Relaxed structures from a DFT study of a Si vacancy near the interface of HfO2/SiO2 on Si0.75Ge0.25(001) strained to Si

They can include metastable forms and reference structures, such as a clean host or a free molecule. Learned potentials proposed many of the starting structures, and made any amorphous part.

A periodic cell (Ge44H8Hf66O260Si199, charge -4), relaxed in HSE06:
577
Lattice="10.8885 10.8885 0 -10.8885 10.8885 0 1.0626 -0.3853 38.1647" pbc="T T T"
O -8.051 13.651 0.106
O 2.838 13.651 0.121
O -2.582 19.02 0.146
O -2.577 8.132 0.159
Si -1.411 9.261 0.229
Si -6.848 14.747 0.239
Si -1.425 20.159 0.203
Si 1.594 1.741 0.343
Si 1.999 7.057 0.29
Si -6.821 9.39 0.295
Si 4.061 9.394 0.294
Si 4.039 14.749 0.251
Si 1.99 17.956 0.302
Si -3.685 6.979 0.416
Si 1.591 12.638 0.368
Si -3.7 17.877 0.409
Si -1.762 3.56 0.498
Si -3.4 12.679 0.521
Si 7.484 12.682 0.499
Si -1.761 14.448 0.519
Si 0.247 8.129 1.515
Si 0.236 19.034 1.506
Si 3.055 5.504 1.646
Ge -5.303 8.18 1.643
Ge 5.577 8.188 1.646
Ge -8.064 10.944 1.557
Ge 2.821 10.942 1.565
Si 8.498 10.935 1.645
Si -5.221 13.663 1.631
Si 5.669 13.659 1.625
Si 3.053 16.396 1.65
Ge -2.587 5.382 1.742
Si -2.381 10.929 1.658
Ge -2.599 16.279 1.741
Ge 0.055 2.755 1.77
Ge 0.055 13.648 1.795
Si -6.601 12.259 2.948
Si 4.289 12.26 2.948
Ge 1.54 4.214 3.004
Si -1.08 6.78 2.963
Si -9.381 9.526 2.975
Si 1.51 9.52 2.982
Ge -3.88 9.608 2.987
Ge 7.005 9.618 2.985
Ge 1.546 15.108 3.016
Si -1.086 17.678 2.957
Si -3.982 4.093 3.136
Si -6.561 6.802 3.114
Si 4.322 6.804 3.115
Si -3.986 14.986 3.146
Si -1.137 1.294 3.176
Si -1.132 12.176 3.191
Ge -2.493 19.044 4.349
Si -2.557 2.721 4.427
Si 0.186 5.506 4.447
Ge -2.489 8.145 4.352
Si -7.987 8.201 4.367
Si 2.9 8.201 4.378
Si -5.287 10.928 4.383
Si 5.598 10.934 4.388
Ge -7.969 13.622 4.358
Si -2.555 13.603 4.43
Ge 2.925 13.62 4.364
Si 0.183 16.401 4.443
Si -5.244 5.467 4.516
Si 5.635 5.476 4.521
Si -10.643 10.848 4.47
Si 0.251 10.838 4.482
Si 1.557 17.749 5.748
Si 1.572 1.369 5.802
Si -1.173 4.098 5.785
Si 4.244 4.103 5.782
Si -3.854 6.818 5.827
Si 7.031 6.831 5.824
Si 1.552 6.856 5.757
Si -6.618 9.546 5.766
Si -1.158 9.513 5.774
Si 4.271 9.549 5.775
Si 9.731 9.524 5.767
Si -3.927 12.257 5.752
Si 1.578 12.254 5.81
Si 6.96 12.268 5.753
Si -1.169 14.987 5.779
Si 4.254 14.992 5.784
Ge -2.545 10.887 7.128
Ge 8.34 10.9 7.123
Ge -5.289 13.608 7.141
Ge 2.897 16.369 7.149
Si 0.193 2.738 7.157
Si -2.486 5.472 7.194
Ge 2.89 5.481 7.157
Si -5.242 8.185 7.155
Ge 0.169 8.151 7.179
Si 5.644 8.195 7.164
Si -7.938 10.931 7.16
Si 2.95 10.929 7.178
Si 0.196 13.621 7.156
Ge 5.596 13.607 7.16
Si -2.496 16.358 7.17
Ge 0.174 19.044 7.162
Si -1.166 1.371 8.515
Si 1.53 4.101 8.542
Si -6.587 6.819 8.536
Si 4.315 6.804 8.534
Si -3.901 9.529 8.543
Si 7 9.543 8.544
Ge -9.333 9.574 8.54
Si -1.177 12.266 8.514
Ge -3.904 15.005 8.538
Si 1.53 15.002 8.533
Ge -3.903 4.117 8.559
Si -1.168 6.808 8.621
Ge 1.55 9.571 8.557
Si -6.613 12.255 8.572
Si 4.272 12.257 8.603
Si -1.172 17.695 8.577
Si 2.95 2.807 9.886
Si -5.277 5.476 9.947
Si 5.616 5.461 9.941
Si -2.545 8.206 9.949
Ge 2.954 8.159 9.943
Si 8.343 8.184 9.912
Si -5.203 10.914 9.908
Si 0.119 10.906 9.907
Si 5.677 10.902 9.936
Si 11.017 10.897 9.904
Ge -2.554 13.575 9.949
Si 2.911 13.686 9.905
Si 0.189 16.335 9.925
Si 0.221 5.453 9.961
Ge -7.942 8.174 9.955
Ge 8.348 13.574 9.965
Si 1.551 1.4 11.097
Si 1.496 12.308 11.145
Si 7.041 6.78 11.24
Si -1.259 15.074 11.241
Si -1.191 4.123 11.275
Si -3.926 6.847 11.28
Si 4.363 9.531 11.279
Si 9.68 9.534 11.326
Si -6.529 9.572 11.265
Si 1.524 17.703 11.314
Si 4.368 4.034 11.355
Si 1.599 6.787 11.359
Si -1.225 9.584 11.367
Si 6.988 12.202 11.414
Si -3.984 12.27 11.387
Si 4.283 15.006 11.351
Ge 0.175 2.666 12.516
Ge -7.94 11.009 12.49
Ge 2.935 10.99 12.465
Ge 0.075 13.606 12.509
Si 0.194 8.188 12.65
Ge -2.57 5.49 12.678
Si 3.065 5.484 12.696
Ge 5.696 8.117 12.681
Ge -5.219 8.213 12.748
Ge -2.765 16.174 12.734
Si 2.951 16.439 12.687
Si 0.154 19.057 12.683
Si 8.323 10.81 12.814
Si -2.61 10.938 12.79
Si 5.634 13.61 12.752
Si -5.051 13.77 12.842
Si -9.277 9.597 13.815
Si 1.615 9.608 13.838
Ge 1.506 14.992 13.84
Ge 1.583 4.074 13.86
Si -6.548 12.279 13.949
Si -1.273 17.682 13.931
Si 9.758 12.211 14.017
Si -1.158 6.871 14.063
Si 4.255 12.199 14.052
Si -1.32 12.423 14.074
Si 6.963 14.995 14.131
Si 4.47 6.724 14.206
Si -6.683 6.934 14.175
Ge 7.009 9.397 14.332
Ge -3.873 9.558 14.35
Si 0.547 0.204 15.235
Si 2.682 2.481 15.172
Si 0.022 5.213 15.181
Si 0.445 11.146 15.228
Si 2.592 13.411 15.163
Si -0.026 16.177 15.166
Si -2.186 2.97 15.274
Si 3.288 8.665 15.254
Si -7.674 8.809 15.314
Si 5.04 10.364 15.334
Si -5.885 10.474 15.331
Si -5.06 5.771 15.419
Si -2.394 14.165 15.433
O -3.687 15.201 15.46
Si 8.102 7.56 15.576
Si -2.65 7.85 15.633
Si -4.484 16.652 15.556
O 1.593 1.373 15.691
O -1.088 4.109 15.735
O 1.503 12.308 15.687
O -1.086 15.079 15.816
O -3.833 6.755 15.851
H 0.752 16.824 16.247
H 0.756 5.82 16.311
O 3.108 3.285 16.522
O 3.044 14.257 16.477
O 0.263 10.233 16.594
O 8.186 13.088 16.621
O 0.249 21.188 16.642
O 2.441 8.59 16.698
H 5.262 10.78 16.749
H -5.653 10.891 16.746
O -2.721 13.156 16.684
O 2.42 19.584 16.785
O 5.148 16.287 16.854
O 5.568 5.632 16.975
O -2.163 18.725 17.111
O -2.033 8.047 17.157
Si 1.261 9.341 17.533
Si 1.212 20.306 17.618
Si 2.617 14.282 18.031
O 6.538 14.451 18.044
Si 2.664 3.439 18.063
Si 7.916 13.603 18.128
O 1.136 4.037 18.198
O -0.84 5.919 18.196
Si -2.984 13.593 18.215
O 1.115 14.886 18.229
O -0.773 16.786 18.203
O 0.337 8.254 18.287
O -4.392 14.391 18.254
Si 5.355 15.527 18.251
Si -5.437 15.622 18.306
Si -1.149 18.35 18.329
O 0.224 19.21 18.282
Si -1.087 7.507 18.369
O 2.681 12.768 18.547
O -1.593 3.457 18.589
O 3.9 4.342 18.639
O 1.961 10.258 18.658
O -1.613 14.354 18.674
O 3.871 15.056 18.735
Si -0.332 4.49 18.791
O -8.978 10.338 18.761
O -8.156 12.878 18.765
Si -0.333 15.363 18.832
O -3.269 12.308 19.126
O 7.52 12.392 19.093
O -4.941 5.565 19.44
O 6.01 5.61 19.542
Si 2.079 11.629 19.489
Si -8.807 11.695 19.64
O -1.76 7.8 19.846
O -1.87 18.592 19.787
O 0.596 12.151 19.935
O 0.591 1.325 20.042
O 6.746 10.044 20.046
O -4.124 10.031 20.15
O -0.136 4.681 20.369
Si -3.242 11.379 20.431
Si 7.572 11.406 20.364
O -0.122 15.56 20.409
O 9.169 11.142 20.576
O -1.652 11.07 20.683
O 3 11.447 20.788
Si -4.49 5.167 20.948
O -7.943 11.45 20.977
Si -4.48 16.035 21.041
Si -0.467 1.028 21.2
O -3.046 4.513 21.204
Si -0.361 11.88 21.188
O 4.166 8.112 21.337
Hf 6.03 8.726 21.326
O -3.049 15.343 21.276
Si -1.659 18.818 21.385
Si -1.653 7.991 21.457
Hf -4.862 8.776 21.466
O -5.616 15.008 21.602
O 5.3 15.021 21.575
O 3.196 5.709 21.702
O -4.491 6.63 21.663
O 7.065 12.047 21.749
O 6.395 6.597 21.773
O -3.736 12.06 21.797
O 3.294 16.648 21.822
O -0.495 19.783 21.762
Hf -1.163 4.434 21.972
O -6.708 8.218 22.02
O -0.566 8.966 22
Hf -1.163 15.311 22.003
O -0.841 2.394 22.057
O -0.766 13.233 22.057
O -1.546 6.547 22.239
Si 3.151 7.241 22.239
O 1.677 7.813 22.167
O -3.032 8.519 22.236
O 7.89 8.484 22.18
O 2.834 14.045 22.193
O -1.525 17.402 22.224
O 2.856 3.12 22.306
Si 3.857 4.373 22.306
Si 3.893 15.232 22.308
O 1.594 18.569 22.312
O 0.49 11.183 22.393
O 0.18 0.252 22.465
Si 3.057 18.069 22.534
O 5.532 10.027 22.723
O -5.45 10.247 22.732
Hf 3.022 11.942 22.683
Hf -7.727 11.9 22.896
O 0.402 4.79 23.276
Hf 0.874 9.22 23.299
O 0.4 15.642 23.321
Hf 0.726 20.103 23.284
O -8.256 9.941 23.427
O 2.79 10.017 23.418
Hf -3.305 6.602 23.499
Hf -3.276 17.542 23.535
Hf 6.583 11.661 23.639
O 4.743 12.561 23.615
Hf -4.276 11.724 23.677
O -5.98 12.792 23.709
O 1.613 1.777 23.858
O 3.606 7.3 23.857
O 1.666 12.738 23.911
O 3.814 4.631 23.953
O -4.416 4.97 23.985
O 3.873 15.405 23.974
O -4.403 15.887 23.969
Hf -0.441 1.501 24.104
O -2.024 4.833 24.081
Hf -0.371 12.443 24.098
O 8.428 12.815 24.145
O -2.014 15.739 24.129
O -4.988 7.58 24.209
O -2.424 12.864 24.169
O 3.394 18.071 24.2
Hf 1.859 3.795 24.3
Hf -6.411 9.187 24.307
O 5.999 7.612 24.358
Hf 4.54 9.235 24.419
Hf 1.875 14.73 24.36
Hf -0.448 6.012 24.837
O 0.655 7.801 24.792
O 0.635 18.705 24.818
O -2.126 7.405 24.934
O -0.115 10.634 24.873
O 10.688 10.574 24.876
Hf -0.428 16.906 24.887
O -2.041 18.323 24.932
O -4.591 10.122 25.032
Hf 5.053 5.909 25.102
O 6.362 10.143 25.06
O -7.114 11.166 25.231
Hf 7.484 14.448 25.162
Hf -3.377 14.496 25.183
Hf 5.051 16.768 25.163
O 0.13 3.028 25.385
O 0.146 13.905 25.438
O 3.916 11.023 25.487
O 6.476 12.649 25.502
O 1.372 5.428 25.578
O 1.429 16.368 25.593
O -4.285 12.536 25.669
Hf 4.485 13.014 25.831
Hf -6.334 13.06 25.853
O 2.729 2.988 26.011
O -5.311 14.857 26.04
O 3.603 8.574 26.125
O 2.708 13.916 26.074
O 5.568 14.895 26.137
O -7.151 8.753 26.195
Hf 2.182 18.198 26.191
Hf 2.094 7.224 26.272
O 6.792 6.165 26.456
O -4.165 6.272 26.476
O 3.725 5.961 26.62
O -1.03 5.992 26.745
O -2.132 9.728 26.653
O 8.642 9.718 26.689
O 3.777 16.904 26.683
O -1.004 16.819 26.767
Hf -2.517 7.542 26.945
Hf 8.397 7.578 26.94
Hf 10.49 10.383 26.934
Hf -3.888 10.616 26.859
O 1.491 0.765 27.016
Hf -0.187 10.442 26.952
Hf 6.617 10.489 27.026
O 1.307 20.002 27.039
O -2.906 3.718 27.054
Hf -7.849 10.468 27.074
O 1.612 11.607 27.147
O -2.897 14.584 27.085
O -0.929 1.431 27.177
O 1.328 9.043 27.15
Hf 3.249 10.267 27.241
O -0.884 12.314 27.229
Hf 0.939 2.681 27.293
Hf 1.009 13.524 27.344
O -6.231 11.845 27.53
O 4.695 12.063 27.593
O -4.284 8.849 27.724
O 6.833 8.586 27.787
Hf -4.37 4.912 28.041
Hf -4.317 15.836 28.07
O 1.96 17.773 28.231
O -0.834 18.77 28.176
O 1.913 6.796 28.278
O -0.899 7.86 28.251
O -3.605 11.99 28.32
O 7.251 11.988 28.299
O -0.504 3.865 28.351
O -0.47 14.748 28.386
O 2.263 3.716 28.47
Hf 8.844 13.314 28.501
Hf -1.981 13.36 28.539
O 2.245 14.67 28.511
Hf 3.432 5.393 28.636
O -5.949 14.594 28.626
O -2.824 6.122 28.689
O 4.903 14.717 28.742
Hf 3.437 16.34 28.684
O -2.775 16.968 28.744
Hf -0.894 5.804 28.921
O 5.203 6.428 28.939
Hf -0.85 16.702 28.888
O -5.645 6.471 28.991
O -8.082 9.703 29.041
O -0.252 10.293 29.037
O 10.632 10.3 29.023
Hf 0.871 19.383 29.132
Hf 0.824 8.473 29.211
O 2.761 9.659 29.233
Hf -5.279 12.757 29.325
Hf 5.615 8.455 29.37
Hf 5.585 12.776 29.355
O 0.918 1.834 29.535
Hf -5.087 8.372 29.539
O 0.91 12.744 29.585
O -3.584 14.294 29.57
O 7.294 14.313 29.551
O -5.468 10.499 29.815
O 5.432 10.648 29.928
O -7.137 12.392 30.076
O 3.711 12.456 30.117
O 0.185 6.873 30.332
O 0.216 17.804 30.287
Hf 2.353 2.934 30.363
O 7.231 8.321 30.444
O -1.644 12.707 30.441
O 9.249 12.725 30.409
Hf 2.335 13.878 30.386
O 2.916 5.06 30.523
O -3.491 8.207 30.548
O 2.871 16.021 30.561
Hf -7.265 10.37 30.689
Hf 10.875 11.347 30.726
Hf 3.653 10.442 30.796
Hf -0.01 11.342 30.765
O -1.344 4.613 30.932
O -1.345 15.487 30.942
O 0.909 20.238 31.045
O -6.44 8.497 31.072
O 4.446 8.55 31.114
O 0.774 9.325 31.109
O -5.037 13.367 31.404
O 5.844 13.425 31.439
Hf -2.967 14.096 31.546
Hf 7.911 14.11 31.537
O 1.952 0.837 31.765
O 1.069 3.672 31.822
O 1.92 11.695 31.816
O 1.057 14.585 31.876
Si 7.638 8.436 31.98
Si -0.302 4.462 32.145
Si -3.176 8.397 32.116
O 3.505 3.362 32.239
Si -0.324 15.373 32.169
O -3.811 15.785 32.237
O -1.771 18.771 32.217
O -3.798 4.921 32.256
Hf 0.25 7.815 32.34
O 3.486 14.294 32.258
Hf 0.211 18.749 32.264
O 2.398 7.194 32.404
O -1.737 7.807 32.411
O 9.863 10.96 32.431
O 2.382 18.109 32.43
O -3.408 9.944 32.494
O 7.425 9.956 32.481
O -1.005 11.012 32.492
Hf 2.525 5.171 32.602
Hf 2.486 16.087 32.623
Si -6.055 13.47 32.672
Si 4.807 13.501 32.685
O 0.35 5.767 32.819
O -3.093 12.59 32.827
O 7.82 12.592 32.795
O 0.309 16.71 32.803
O -4.387 7.587 32.927
O 6.503 7.575 32.869
O -7.673 9.832 32.871
O 3.205 9.833 32.946
O 4.218 12.015 33.045
O 4.734 5.931 33.083
Hf -6.841 7.944 33.111
Hf 4.075 7.942 33.08
Si -2.481 11.136 33.11
Si 8.393 11.119 33.072
O -6.631 11.992 33.055
O 4.735 16.836 33.113
Si 6.383 5.937 33.217
Si 2.715 11.349 33.205
Si -8.143 11.354 33.151
O -1.1 3.546 33.254
Si -4.507 5.936 33.253
O -1.116 14.459 33.283
O -5.461 14.18 34.018
O 5.408 14.196 34.035
O 0.298 8.701 34.122
O 0.244 19.592 34.076
O 1.921 0.774 34.469
O 1.896 11.672 34.518
O 2.457 5.182 34.571
O 2.429 16.094 34.59
O -3.712 16.731 34.645
O -3.702 5.841 34.673
O -2.644 10.938 34.733
O 8.247 10.943 34.702
Si -0.906 3.408 34.904
Si -0.917 14.311 34.931
O 3.438 7.592 34.969
O 3.42 18.502 34.986
O 0.619 2.864 35.261
O 0.612 13.778 35.287
O -1.268 4.881 35.448
O -1.612 7.436 35.438
O 8.796 13.365 35.446
O -1.644 18.335 35.407
O 3.483 2.517 35.508
Si -0.116 8.11 35.548
O -2.094 13.365 35.469
O 3.475 13.412 35.529
Si -5.783 13.667 35.541
O -1.288 15.781 35.478
Si -0.153 19.018 35.513
Si 1.955 1.937 35.602
Si -2.402 6.04 35.632
Si 2.468 6.436 35.584
Si 1.942 12.847 35.636
Si 5.1 13.669 35.554
Si -2.43 16.94 35.623
Si 2.436 17.348 35.598
Si -3.093 12.11 35.741
Si 7.797 12.108 35.717
O -4.702 12.442 35.69
O 6.187 12.446 35.679
O 0.958 6.958 35.892
O 0.932 17.882 35.883
O -0.064 9.18 36.802
O -5.455 14.656 36.799
O 5.434 14.656 36.812
O -0.104 20.087 36.772
O 1.869 1.231 37.057
O 2.864 5.86 37.062
O -3.026 5.974 37.13
O 1.852 12.143 37.089
O 2.827 16.768 37.073
O -3.062 16.89 37.119
O -2.791 11.641 37.248
O 8.101 11.641 37.225
H -0.206 3.617 37.348
H -5.111 9.576 37.251
H 5.772 9.585 37.252
H -0.2 14.497 37.368
O -6.874 7.911 37.991
O 4.009 7.915 37.988
